Relaxed structures from a DFT study of Se on W's site in free-standing monolayer WSe2 (2H) under 4% biaxial tension

They can include metastable forms and reference structures, such as a clean host or a free molecule. Learned potentials proposed many of the starting structures, and made any amorphous part.

A slab (Se73W35, charge +2), relaxed in r2SCAN+rVV10:
108
Lattice="20.5869 0 0 -10.2934 17.8287 0 0 0 19" pbc="T T F"
Se -6.76 13.797 7.832
Se 6.736 13.754 7.847
Se -8.367 16.672 7.835
Se 17.188 1.938 7.945
Se 3.483 2.017 7.872
Se 6.896 1.999 7.871
Se 10.303 1.994 7.865
Se 13.729 1.991 7.87
Se -0.056 2.253 7.857
Se 15.439 4.943 7.89
Se 1.754 5.032 7.877
Se 5.178 4.978 7.879
Se 8.598 4.966 7.87
Se 12.019 4.958 7.877
Se -1.726 5.068 7.867
Se -3.438 7.937 7.88
Se 3.444 7.944 7.876
Se 6.874 7.927 7.879
Se 10.299 7.925 7.877
Se 13.727 7.92 7.867
Se 0.006 7.956 7.883
Se -5.132 10.872 7.867
Se -1.711 10.892 7.867
Se 1.706 10.889 7.874
Se 5.124 10.866 7.881
Se 8.571 10.882 7.871
Se 12.003 10.884 7.868
Se 3.385 13.836 7.869
Se -3.397 13.852 7.865
Se -0.007 13.855 7.865
Se 10.287 13.884 7.873
Se 8.378 16.673 7.891
Se -5.062 16.837 7.858
Se -1.694 16.839 7.858
Se 1.684 16.831 7.863
Se 5.056 16.795 7.86
W 8.404 14.773 9.432
W 6.911 0.007 9.492
W 10.288 0.008 9.488
W 13.671 0.003 9.488
Se 0.774 0.445 9.502
W 5.193 2.998 9.499
W 8.601 2.989 9.495
W 12.015 2.971 9.495
W 15.437 2.959 9.515
W -1.742 3.149 9.522
W 1.771 3.085 9.507
W 10.303 5.947 9.499
W -3.441 5.97 9.512
W 0.013 5.991 9.512
W 3.463 5.983 9.506
W 6.89 5.953 9.503
W 13.728 5.954 9.502
W -1.721 8.933 9.505
W 1.726 8.925 9.507
W 5.152 8.905 9.509
W 8.582 8.917 9.502
W 12.021 8.909 9.495
W 15.432 8.909 9.499
W 6.839 11.836 9.509
W -6.844 11.863 9.486
W -3.418 11.872 9.493
W -0.007 11.882 9.499
W 3.407 11.867 9.503
W 10.281 11.886 9.482
W -8.438 14.742 9.477
W -5.1 14.845 9.487
W 1.688 14.846 9.494
W 5.08 14.818 9.498
W -1.702 14.86 9.491
W -6.738 17.82 9.494
W 6.705 17.717 9.563
Se 3.489 2.009 11.128
Se 6.9 1.994 11.12
Se 10.302 1.988 11.119
Se 13.712 1.98 11.126
Se 17.171 1.963 11.124
Se 1.759 5.029 11.141
Se 5.181 4.973 11.127
Se 8.601 4.961 11.128
Se 12.014 4.954 11.12
Se 15.43 4.951 11.13
Se -3.444 7.947 11.131
Se 3.444 7.943 11.14
Se 6.879 7.925 11.132
Se 10.304 7.927 11.121
Se 13.723 7.926 11.131
Se 0.004 7.962 11.133
Se -5.139 10.882 11.118
Se -1.716 10.901 11.131
Se 1.702 10.896 11.133
Se 5.125 10.872 11.134
Se 8.588 10.891 11.128
Se 12 10.896 11.108
Se -6.767 13.798 11.132
Se 3.382 13.842 11.128
Se 6.78 13.808 11.136
Se -3.401 13.856 11.115
Se -0.01 13.862 11.124
Se 10.272 13.913 11.052
Se -8.372 16.651 11.143
Se 8.339 16.743 11.101
Se -5.06 16.831 11.122
Se -1.692 16.839 11.121
Se 1.679 16.832 11.116
Se 4.989 16.784 11.149
Se -0.035 2.25 11.168
Se -1.724 5.076 11.166

A slab (Se73W35, charge +2, net moment 2 μB), relaxed in r2SCAN+rVV10:
108
Lattice="20.5869 0 0 -10.2934 17.8287 0 0 0 19" pbc="T T F"
Se -0.058 2.257 7.848
Se 6.769 13.782 7.847
Se -8.366 16.648 7.849
Se 5.028 16.798 7.847
Se 3.479 2.007 7.877
Se 6.892 1.992 7.875
Se 10.296 1.989 7.872
Se 13.709 1.989 7.876
Se 17.149 1.975 7.898
Se 1.751 5.037 7.864
Se 5.172 4.971 7.875
Se 8.592 4.959 7.873
Se 12.009 4.956 7.876
Se 15.427 4.96 7.877
Se -1.734 5.076 7.858
Se -3.44 7.949 7.872
Se 3.443 7.944 7.87
Se 6.872 7.92 7.872
Se 10.298 7.92 7.876
Se 13.724 7.922 7.871
Se 0.006 7.962 7.874
Se -5.128 10.873 7.872
Se -1.707 10.899 7.87
Se 1.711 10.896 7.87
Se 5.129 10.868 7.871
Se 8.578 10.875 7.876
Se 12.01 10.877 7.877
Se -6.764 13.787 7.858
Se 3.395 13.845 7.876
Se -3.394 13.851 7.874
Se -0.001 13.86 7.87
Se 10.286 13.86 7.898
Se -5.054 16.824 7.863
Se -1.691 16.837 7.87
Se 1.684 16.835 7.871
Se 8.433 16.753 8.037
W 6.909 0.002 9.5
W 10.29 0.009 9.5
W 13.675 0 9.5
Se 0.824 0.474 9.5
W 5.189 2.995 9.5
W 8.594 2.983 9.5
W 12.003 2.975 9.5
W 15.427 2.976 9.5
W -1.758 3.142 9.5
W 1.757 3.1 9.5
W 6.882 5.949 9.5
W 10.299 5.944 9.5
W -3.452 5.984 9.5
W 0.012 5.997 9.5
W 3.458 5.98 9.5
W 13.72 5.951 9.5
W -1.718 8.933 9.5
W 1.726 8.929 9.5
W 5.154 8.905 9.5
W 8.579 8.905 9.5
W 12.016 8.904 9.5
W 15.436 8.911 9.5
W -6.835 11.845 9.5
W 6.838 11.84 9.5
W -3.415 11.872 9.5
W 0.001 11.885 9.5
W 3.417 11.866 9.5
W 10.293 11.869 9.5
W -8.451 14.732 9.5
W 8.434 14.707 9.5
W -5.093 14.839 9.5
W 5.103 14.83 9.5
W -1.696 14.857 9.5
W 1.693 14.853 9.5
W -6.729 17.799 9.5
W 6.662 17.776 9.5
Se 8.434 16.753 10.962
Se 3.479 2.008 11.122
Se 6.892 1.992 11.125
Se 10.296 1.989 11.128
Se 13.709 1.989 11.124
Se 17.149 1.975 11.102
Se 1.751 5.037 11.136
Se 5.172 4.97 11.125
Se 8.592 4.959 11.127
Se 12.009 4.956 11.124
Se 15.427 4.96 11.123
Se -1.734 5.075 11.142
Se -3.44 7.949 11.128
Se 3.443 7.943 11.13
Se 6.872 7.92 11.128
Se 10.298 7.92 11.124
Se 13.723 7.922 11.129
Se 0.007 7.962 11.126
Se -5.128 10.873 11.129
Se -1.707 10.899 11.13
Se 1.711 10.896 11.13
Se 5.129 10.868 11.129
Se 8.578 10.875 11.124
Se 12.01 10.877 11.123
Se -6.764 13.787 11.142
Se 3.395 13.845 11.124
Se -3.394 13.851 11.126
Se -0.001 13.86 11.13
Se 10.286 13.86 11.102
Se -5.054 16.824 11.136
Se -1.691 16.837 11.13
Se 1.684 16.835 11.129
Se -0.057 2.257 11.152
Se 6.769 13.782 11.153
Se -8.366 16.648 11.151
Se 5.028 16.798 11.153

A slab (Se73W35), relaxed in r2SCAN+rVV10:
108
Lattice="20.5869 0 0 -10.2934 17.8287 0 0 0 19" pbc="T T F"
Se -8.303 16.759 7.847
Se 8.303 16.76 7.848
Se 3.406 1.988 7.906
Se 6.869 1.983 7.879
Se 10.293 1.984 7.877
Se 13.718 1.983 7.879
Se 17.181 1.989 7.906
Se 0 2.184 7.882
Se 8.579 4.95 7.877
Se 12.007 4.95 7.877
Se 5.15 4.955 7.879
Se 15.437 4.955 7.879
Se -1.733 5.052 7.872
Se 1.733 5.052 7.872
Se 6.863 7.915 7.877
Se 10.293 7.913 7.878
Se 13.724 7.915 7.877
Se -3.437 7.952 7.869
Se 0 7.966 7.87
Se 3.437 7.952 7.87
Se -5.13 10.877 7.873
Se -1.708 10.897 7.871
Se 1.708 10.897 7.87
Se 5.131 10.877 7.873
Se 8.575 10.875 7.878
Se 12.013 10.875 7.878
Se -6.79 13.798 7.861
Se -3.393 13.84 7.871
Se 3.394 13.84 7.871
Se 6.791 13.799 7.861
Se 10.294 13.842 7.894
Se 0 13.857 7.872
Se -5.027 16.797 7.872
Se -1.682 16.828 7.868
Se 1.682 16.828 7.868
Se 5.026 16.797 7.871
W 5.146 2.972 9.499
W 8.58 2.972 9.499
W 12.006 2.972 9.498
W 15.441 2.972 9.499
W -1.687 3.094 9.499
W 1.687 3.094 9.499
W 6.865 5.939 9.499
W 10.293 5.936 9.499
W 13.722 5.939 9.499
W -3.453 5.996 9.499
W 0 6.014 9.499
W 3.453 5.996 9.499
W -5.147 8.913 9.499
W -1.717 8.935 9.499
W 1.718 8.935 9.499
W 5.148 8.913 9.499
W 8.576 8.901 9.499
W 12.011 8.901 9.499
W -6.839 11.851 9.499
W -3.414 11.871 9.499
W 0 11.884 9.499
W 3.415 11.871 9.499
W 6.839 11.851 9.499
W 10.294 11.852 9.499
W -8.448 14.785 9.5
W -5.091 14.811 9.499
W -1.697 14.849 9.499
W 1.698 14.849 9.498
W 5.091 14.811 9.499
W 8.449 14.786 9.5
Se 10.293 16.844 9.502
W -6.711 17.787 9.499
W -3.365 17.821 9.499
W 0 17.826 9.498
W 3.365 17.821 9.498
W 6.711 17.788 9.499
Se 3.406 1.989 11.092
Se 6.869 1.983 11.118
Se 10.293 1.984 11.12
Se 13.718 1.983 11.118
Se 17.181 1.989 11.092
Se 0 2.185 11.116
Se 8.579 4.95 11.12
Se 12.007 4.95 11.12
Se 5.15 4.955 11.119
Se 15.437 4.955 11.119
Se -1.733 5.053 11.126
Se 1.733 5.052 11.126
Se 6.863 7.915 11.121
Se 10.293 7.913 11.12
Se 13.724 7.915 11.121
Se -3.437 7.952 11.128
Se 0 7.966 11.127
Se 3.437 7.952 11.128
Se -5.13 10.876 11.124
Se -1.708 10.897 11.127
Se 1.708 10.897 11.127
Se 5.131 10.877 11.124
Se 8.574 10.875 11.12
Se 12.013 10.875 11.12
Se -6.79 13.798 11.137
Se -3.393 13.84 11.127
Se 3.394 13.84 11.126
Se 6.79 13.798 11.137
Se 10.294 13.841 11.105
Se 0 13.857 11.125
Se -5.026 16.797 11.126
Se -1.682 16.828 11.129
Se 1.682 16.828 11.129
Se 5.026 16.797 11.126
Se -8.301 16.759 11.153
Se 8.302 16.76 11.152

A slab (Se73W35, net moment 2 μB), relaxed in r2SCAN+rVV10:
108
Lattice="20.5869 0 0 -10.2934 17.8287 0 0 0 19" pbc="T T F"
Se -8.341 16.745 7.829
Se 8.342 16.743 7.828
Se 3.389 1.987 7.913
Se 6.861 1.978 7.881
Se 10.294 1.978 7.877
Se 13.727 1.978 7.88
Se 17.197 1.987 7.909
Se -0.002 2.222 7.86
Se 8.578 4.942 7.879
Se 12.01 4.942 7.879
Se 5.148 4.951 7.879
Se 15.44 4.952 7.879
Se -1.732 5.066 7.867
Se 1.732 5.063 7.867
Se 6.864 7.911 7.877
Se 10.294 7.904 7.877
Se 13.723 7.911 7.877
Se -3.439 7.955 7.872
Se 0 7.974 7.872
Se 3.439 7.955 7.872
Se -5.135 10.878 7.873
Se -1.711 10.904 7.872
Se 1.71 10.904 7.872
Se 5.134 10.877 7.872
Se 8.576 10.865 7.878
Se 12.012 10.866 7.878
Se -6.81 13.802 7.873
Se -3.403 13.844 7.874
Se 3.402 13.843 7.874
Se 6.81 13.8 7.872
Se 10.293 13.825 7.882
Se 0 13.862 7.872
Se -5.047 16.791 7.853
Se -1.693 16.831 7.874
Se 1.693 16.831 7.873
Se 5.048 16.79 7.852
W 5.142 2.971 9.501
W 8.579 2.963 9.5
W 12.009 2.963 9.499
W 15.446 2.97 9.499
W -1.69 3.123 9.496
W 1.691 3.123 9.503
W 6.863 5.936 9.499
W 10.294 5.929 9.499
W 13.725 5.936 9.499
W -3.451 5.995 9.5
W 0 6.02 9.5
W 3.452 5.995 9.499
W -1.719 8.942 9.5
W 1.719 8.941 9.499
W 5.152 8.914 9.499
W 8.579 8.892 9.5
W 12.009 8.893 9.5
W 15.435 8.915 9.5
W 6.844 11.843 9.5
W 10.293 11.846 9.5
W 13.743 11.844 9.5
W -3.421 11.873 9.5
W 0 11.891 9.499
W 3.421 11.873 9.499
W -8.494 14.775 9.5
W -5.104 14.821 9.5
W -1.701 14.85 9.5
W 1.701 14.85 9.499
W 5.104 14.82 9.499
W 8.494 14.775 9.5
Se 10.294 16.953 9.5
W -6.697 17.776 9.501
W -3.394 17.815 9.5
W 0 17.825 9.499
W 3.394 17.814 9.499
W 6.699 17.775 9.499
Se 3.391 1.987 11.09
Se 6.862 1.978 11.119
Se 10.294 1.978 11.122
Se 13.727 1.978 11.118
Se 17.199 1.987 11.086
Se 0.003 2.222 11.139
Se 8.578 4.942 11.12
Se 12.01 4.942 11.12
Se 5.148 4.952 11.12
Se 15.44 4.951 11.12
Se -1.731 5.063 11.132
Se 1.732 5.067 11.133
Se 6.864 7.911 11.122
Se 10.294 7.904 11.122
Se 13.723 7.911 11.122
Se -3.439 7.955 11.127
Se 0 7.974 11.127
Se 3.439 7.955 11.127
Se -5.134 10.878 11.127
Se -1.71 10.904 11.127
Se 1.71 10.904 11.127
Se 5.134 10.877 11.127
Se 8.575 10.865 11.122
Se 12.011 10.865 11.122
Se -6.81 13.801 11.128
Se -3.402 13.844 11.126
Se 3.402 13.843 11.125
Se 6.809 13.8 11.127
Se 10.293 13.825 11.118
Se 0 13.862 11.127
Se -5.046 16.79 11.148
Se -1.692 16.831 11.125
Se 1.693 16.831 11.125
Se 5.047 16.79 11.146
Se -8.342 16.745 11.172
Se 8.341 16.744 11.172

A slab (Se73W35, charge +1, net moment 1 μB), relaxed in r2SCAN+rVV10:
108
Lattice="20.5869 0 0 -10.2934 17.8287 0 0 0 19" pbc="T T F"
Se -8.322 16.745 7.847
Se 8.323 16.746 7.846
Se 3.397 1.979 7.912
Se 6.863 1.984 7.881
Se 10.293 1.981 7.873
Se 13.723 1.984 7.879
Se 17.19 1.979 7.91
Se -0.001 2.221 7.873
Se 8.578 4.943 7.878
Se 12.008 4.943 7.878
Se 5.15 4.952 7.876
Se 15.437 4.952 7.875
Se -1.735 5.07 7.866
Se 1.735 5.068 7.866
Se 6.864 7.909 7.876
Se 10.293 7.902 7.875
Se 13.723 7.909 7.876
Se -3.439 7.954 7.872
Se 0 7.973 7.87
Se 3.44 7.954 7.872
Se -5.134 10.874 7.871
Se -1.71 10.903 7.872
Se 1.711 10.903 7.872
Se 5.135 10.875 7.871
Se 8.575 10.86 7.877
Se 12.013 10.86 7.877
Se -6.807 13.794 7.867
Se -3.401 13.843 7.875
Se 3.402 13.843 7.874
Se 6.808 13.795 7.867
Se 10.294 13.815 7.879
Se 0 13.862 7.871
Se -5.037 16.791 7.86
Se -1.69 16.832 7.873
Se 1.69 16.832 7.873
Se 5.037 16.791 7.858
W 10.293 0.002 9.5
W 5.141 2.974 9.501
W 8.582 2.964 9.5
W 12.004 2.965 9.5
W 15.446 2.975 9.499
W -1.684 3.125 9.498
W 1.684 3.125 9.502
W 6.862 5.934 9.5
W 10.293 5.93 9.5
W 13.725 5.934 9.5
W -3.457 5.992 9.5
W 0 6.02 9.5
W 3.457 5.992 9.5
W -1.718 8.939 9.5
W 1.719 8.939 9.5
W 5.153 8.913 9.5
W 8.579 8.889 9.5
W 12.008 8.888 9.5
W 15.434 8.913 9.5
W 6.843 11.842 9.5
W 10.294 11.838 9.5
W 13.744 11.841 9.5
W -3.422 11.871 9.5
W 0 11.891 9.5
W 3.423 11.871 9.5
W -8.49 14.761 9.5
W -5.105 14.818 9.5
W 5.106 14.819 9.499
W 8.492 14.762 9.5
W -1.699 14.85 9.5
W 1.699 14.85 9.5
Se 10.294 16.925 9.5
W -6.705 17.77 9.501
W -3.388 17.821 9.501
W 3.388 17.821 9.499
W 6.704 17.771 9.499
Se 3.397 1.978 11.091
Se 6.863 1.984 11.12
Se 10.294 1.981 11.126
Se 13.724 1.984 11.119
Se 17.19 1.979 11.088
Se 0 2.221 11.127
Se 8.579 4.943 11.122
Se 12.008 4.943 11.122
Se 5.15 4.952 11.125
Se 15.437 4.952 11.124
Se -1.735 5.068 11.134
Se 1.735 5.069 11.134
Se 6.864 7.909 11.124
Se 10.293 7.902 11.125
Se 13.723 7.909 11.124
Se -3.439 7.954 11.128
Se 0 7.973 11.13
Se 3.44 7.954 11.128
Se -5.134 10.874 11.129
Se -1.71 10.903 11.128
Se 1.711 10.903 11.128
Se 5.135 10.875 11.129
Se 8.574 10.86 11.123
Se 12.013 10.86 11.123
Se -6.807 13.794 11.133
Se -3.401 13.842 11.126
Se 3.402 13.843 11.125
Se 6.808 13.795 11.132
Se 10.294 13.815 11.12
Se 0 13.862 11.129
Se -5.037 16.791 11.142
Se -1.69 16.832 11.127
Se 1.69 16.833 11.127
Se 5.037 16.791 11.14
Se -8.322 16.745 11.154
Se 8.322 16.747 11.153

A slab (Se73W35, charge +1, net moment 1 μB), relaxed in r2SCAN+rVV10:
108
Lattice="20.5869 0 0 -10.2934 17.8287 0 0 0 19" pbc="T T F"
Se -8.299 16.757 7.849
Se 8.299 16.757 7.849
Se 3.442 1.993 7.895
Se 6.88 1.986 7.878
Se 10.294 1.986 7.876
Se 13.707 1.987 7.878
Se 17.145 1.993 7.894
Se 5.161 4.964 7.879
Se 8.583 4.954 7.875
Se 12.004 4.954 7.875
Se 15.426 4.964 7.879
Se -1.739 5.059 7.858
Se 1.739 5.058 7.858
Se 6.867 7.919 7.875
Se 10.293 7.915 7.877
Se 13.72 7.919 7.875
Se -3.442 7.951 7.87
Se 0 7.961 7.875
Se 3.442 7.951 7.87
Se -5.132 10.876 7.873
Se -1.709 10.895 7.871
Se 1.709 10.895 7.871
Se 5.132 10.876 7.873
Se 8.574 10.873 7.877
Se 12.013 10.873 7.877
Se -6.793 13.795 7.86
Se -3.396 13.84 7.872
Se 3.396 13.84 7.872
Se 6.793 13.795 7.86
Se 10.294 13.83 7.889
Se 0 13.855 7.873
Se -5.023 16.798 7.87
Se -1.681 16.828 7.868
Se 1.682 16.828 7.868
Se 5.023 16.798 7.87
Se 0 2.115 8.041
W 10.294 -0.001 9.499
W 5.161 2.978 9.5
W 8.585 2.976 9.5
W 12.002 2.976 9.499
W 15.426 2.978 9.5
W -1.772 3.135 9.499
W 1.772 3.135 9.5
W 6.873 5.946 9.5
W 10.294 5.94 9.5
W 13.715 5.946 9.5
W -3.453 5.991 9.5
W 0 5.996 9.5
W 3.454 5.991 9.5
W -1.723 8.932 9.5
W 1.723 8.931 9.5
W 5.152 8.912 9.5
W 8.578 8.902 9.5
W 12.009 8.902 9.5
W 15.435 8.912 9.5
W -6.84 11.849 9.5
W 6.84 11.849 9.5
W 10.293 11.846 9.5
W -3.416 11.869 9.5
W 0 11.881 9.5
W 3.416 11.869 9.5
W -8.456 14.772 9.5
W -5.095 14.813 9.5
W -1.698 14.849 9.499
W 1.698 14.849 9.499
W 5.095 14.813 9.5
W 8.457 14.772 9.5
Se 10.294 16.831 9.5
W -6.701 17.793 9.5
W -3.363 17.824 9.5
W 3.363 17.824 9.499
W 6.701 17.793 9.5
Se 0.001 2.115 10.959
Se 3.442 1.993 11.106
Se 6.88 1.986 11.121
Se 10.294 1.986 11.123
Se 13.707 1.986 11.121
Se 17.145 1.993 11.105
Se 5.161 4.964 11.12
Se 8.583 4.953 11.124
Se 12.004 4.953 11.124
Se 15.426 4.963 11.12
Se -1.739 5.059 11.142
Se 1.739 5.059 11.142
Se 6.867 7.919 11.125
Se 10.294 7.915 11.123
Se 13.72 7.919 11.125
Se -3.442 7.951 11.13
Se 0 7.961 11.124
Se 3.442 7.951 11.13
Se -5.132 10.876 11.127
Se -1.709 10.895 11.129
Se 1.709 10.895 11.129
Se 5.132 10.876 11.127
Se 8.574 10.872 11.123
Se 12.013 10.872 11.123
Se -6.792 13.795 11.14
Se -3.396 13.84 11.127
Se 3.396 13.84 11.127
Se 6.793 13.795 11.14
Se 10.294 13.83 11.111
Se 0 13.855 11.126
Se -5.023 16.798 11.129
Se -1.681 16.828 11.131
Se 1.682 16.829 11.131
Se 5.023 16.798 11.129
Se -8.299 16.757 11.15
Se 8.299 16.757 11.151

A slab (Se73W35, charge +1, net moment 3 μB), relaxed in r2SCAN+rVV10:
108
Lattice="20.5869 0 0 -10.2934 17.8287 0 0 0 19" pbc="T T F"
Se -1.736 5.062 7.846
Se 1.736 5.063 7.846
Se -8.326 16.746 7.832
Se 8.326 16.746 7.832
Se 3.437 1.996 7.897
Se 6.877 1.982 7.878
Se 10.294 1.98 7.875
Se 13.71 1.982 7.878
Se 17.15 1.996 7.897
Se 8.582 4.949 7.877
Se 12.005 4.949 7.877
Se 5.16 4.962 7.88
Se 15.427 4.962 7.88
Se 6.868 7.917 7.874
Se 10.294 7.909 7.876
Se 13.719 7.917 7.874
Se -3.442 7.95 7.872
Se 0 7.96 7.88
Se 3.443 7.95 7.872
Se -5.133 10.875 7.872
Se -1.711 10.898 7.871
Se 1.711 10.898 7.872
Se 5.134 10.875 7.872
Se 8.575 10.867 7.876
Se 12.012 10.867 7.876
Se -6.807 13.797 7.869
Se -3.402 13.843 7.874
Se 3.402 13.843 7.874
Se 6.808 13.797 7.869
Se 10.294 13.82 7.88
Se 0 13.858 7.873
Se -5.044 16.795 7.857
Se -1.691 16.83 7.873
Se 1.691 16.83 7.873
Se 5.044 16.795 7.857
Se 0 2.129 8.031
W 5.164 2.978 9.5
W 8.586 2.969 9.5
W 12.001 2.969 9.5
W 15.424 2.978 9.5
W -1.785 3.164 9.5
W 1.785 3.164 9.5
W 6.871 5.946 9.5
W 10.294 5.935 9.5
W 13.716 5.946 9.5
W -3.447 5.986 9.5
W 0 5.986 9.5
W 3.447 5.986 9.5
W -1.725 8.934 9.5
W 1.725 8.935 9.5
W 5.154 8.912 9.5
W 8.58 8.896 9.5
W 12.007 8.896 9.5
W 15.433 8.912 9.5
W 6.843 11.842 9.5
W 10.294 11.844 9.5
W 13.744 11.842 9.5
W -3.42 11.87 9.5
W 0 11.884 9.5
W 3.42 11.87 9.5
W -8.49 14.766 9.5
W -5.105 14.821 9.5
W -1.7 14.849 9.5
W 1.7 14.849 9.5
W 5.105 14.821 9.5
W 8.49 14.767 9.5
Se 10.294 16.905 9.5
W -6.693 17.796 9.5
W -3.388 17.819 9.5
W 0 17.827 9.5
W 3.388 17.819 9.5
W 6.694 17.796 9.5
Se 0 2.129 10.969
Se 3.437 1.996 11.103
Se 6.877 1.982 11.122
Se 10.294 1.98 11.125
Se 13.71 1.982 11.122
Se 17.15 1.996 11.103
Se 8.582 4.949 11.123
Se 12.005 4.949 11.123
Se 5.16 4.962 11.12
Se 15.427 4.962 11.12
Se 6.868 7.917 11.126
Se 10.294 7.909 11.125
Se 13.719 7.917 11.126
Se -3.442 7.95 11.128
Se 0 7.96 11.12
Se 3.443 7.95 11.128
Se -5.133 10.875 11.128
Se -1.711 10.898 11.129
Se 1.711 10.898 11.129
Se 5.134 10.875 11.128
Se 8.575 10.867 11.124
Se 12.012 10.867 11.124
Se -6.807 13.797 11.131
Se -3.402 13.843 11.126
Se 3.402 13.843 11.126
Se 6.808 13.797 11.131
Se 10.294 13.82 11.12
Se 0 13.858 11.127
Se -5.044 16.795 11.143
Se -1.691 16.83 11.127
Se 1.691 16.83 11.127
Se 5.044 16.795 11.143
Se -1.736 5.062 11.154
Se 1.736 5.063 11.154
Se -8.326 16.746 11.168
Se 8.326 16.746 11.168

A slab (Se73W35, charge +1, net moment 1 μB), relaxed in HSE06:
108
Lattice="20.5122 0 0 -10.2561 17.7641 0 0 0 19" pbc="T T F"
Se 3.384 1.971 7.917
Se 6.838 1.976 7.884
Se 10.256 1.973 7.878
Se 13.674 1.976 7.884
Se 17.129 1.97 7.917
Se 0 2.229 7.876
Se 5.131 4.935 7.879
Se 8.548 4.924 7.881
Se 11.965 4.924 7.882
Se 15.382 4.935 7.879
Se -1.728 5.058 7.868
Se 1.728 5.057 7.868
Se -3.427 7.927 7.876
Se 0 7.949 7.873
Se 3.427 7.928 7.875
Se 6.839 7.879 7.88
Se 10.256 7.872 7.879
Se 13.674 7.879 7.88
Se -5.115 10.835 7.874
Se 5.115 10.835 7.874
Se 8.543 10.818 7.881
Se 11.97 10.818 7.881
Se -1.704 10.864 7.875
Se 1.704 10.864 7.875
Se -6.781 13.741 7.87
Se 6.781 13.741 7.87
Se -3.39 13.792 7.878
Se 0 13.812 7.874
Se 3.389 13.792 7.878
Se 10.256 13.758 7.883
Se -8.297 16.678 7.857
Se -5.018 16.728 7.861
Se 5.017 16.728 7.861
Se 8.295 16.677 7.855
Se -1.684 16.77 7.876
Se 1.683 16.77 7.876
W 10.256 0.001 9.5
W 5.124 2.965 9.5
W 8.551 2.953 9.5
W 11.962 2.953 9.5
W 15.389 2.965 9.5
W -1.68 3.125 9.499
W 1.682 3.125 9.501
W 6.838 5.912 9.5
W 10.256 5.908 9.5
W 13.675 5.912 9.5
W -3.444 5.974 9.5
W 0 6.006 9.5
W 3.444 5.974 9.5
W -1.712 8.909 9.5
W 1.712 8.909 9.5
W 5.134 8.882 9.5
W 8.548 8.855 9.5
W 11.965 8.854 9.5
W 15.378 8.882 9.5
W -3.41 11.828 9.5
W 0 11.848 9.5
W 3.41 11.828 9.5
W 6.817 11.797 9.5
W 10.256 11.792 9.5
W 13.695 11.798 9.5
W -8.46 14.7 9.5
W 8.459 14.7 9.5
W -5.088 14.764 9.5
W -1.693 14.796 9.5
W 1.693 14.796 9.5
W 5.087 14.764 9.5
Se 10.256 16.858 9.5
W -6.679 17.7 9.5
W 6.68 17.697 9.5
W -3.376 17.754 9.5
W 3.376 17.754 9.5
Se 3.385 1.971 11.084
Se 6.839 1.976 11.116
Se 10.256 1.973 11.122
Se 13.675 1.976 11.116
Se 17.13 1.97 11.082
Se 0.001 2.229 11.124
Se 5.131 4.936 11.121
Se 8.548 4.924 11.118
Se 11.965 4.924 11.118
Se 15.382 4.935 11.121
Se -1.728 5.057 11.132
Se 1.729 5.059 11.132
Se -3.427 7.927 11.125
Se 0 7.949 11.127
Se 3.428 7.928 11.124
Se 6.839 7.879 11.12
Se 10.256 7.872 11.121
Se 13.674 7.879 11.12
Se -5.115 10.835 11.126
Se 5.115 10.835 11.126
Se 8.542 10.818 11.119
Se 11.97 10.818 11.119
Se -1.704 10.864 11.125
Se 1.704 10.864 11.125
Se -6.781 13.741 11.131
Se 6.781 13.741 11.13
Se -3.39 13.792 11.122
Se 0 13.812 11.126
Se 3.389 13.792 11.122
Se 10.256 13.758 11.117
Se -8.298 16.678 11.143
Se -5.018 16.728 11.14
Se 5.017 16.728 11.139
Se 8.295 16.677 11.145
Se -1.684 16.77 11.124
Se 1.683 16.77 11.124
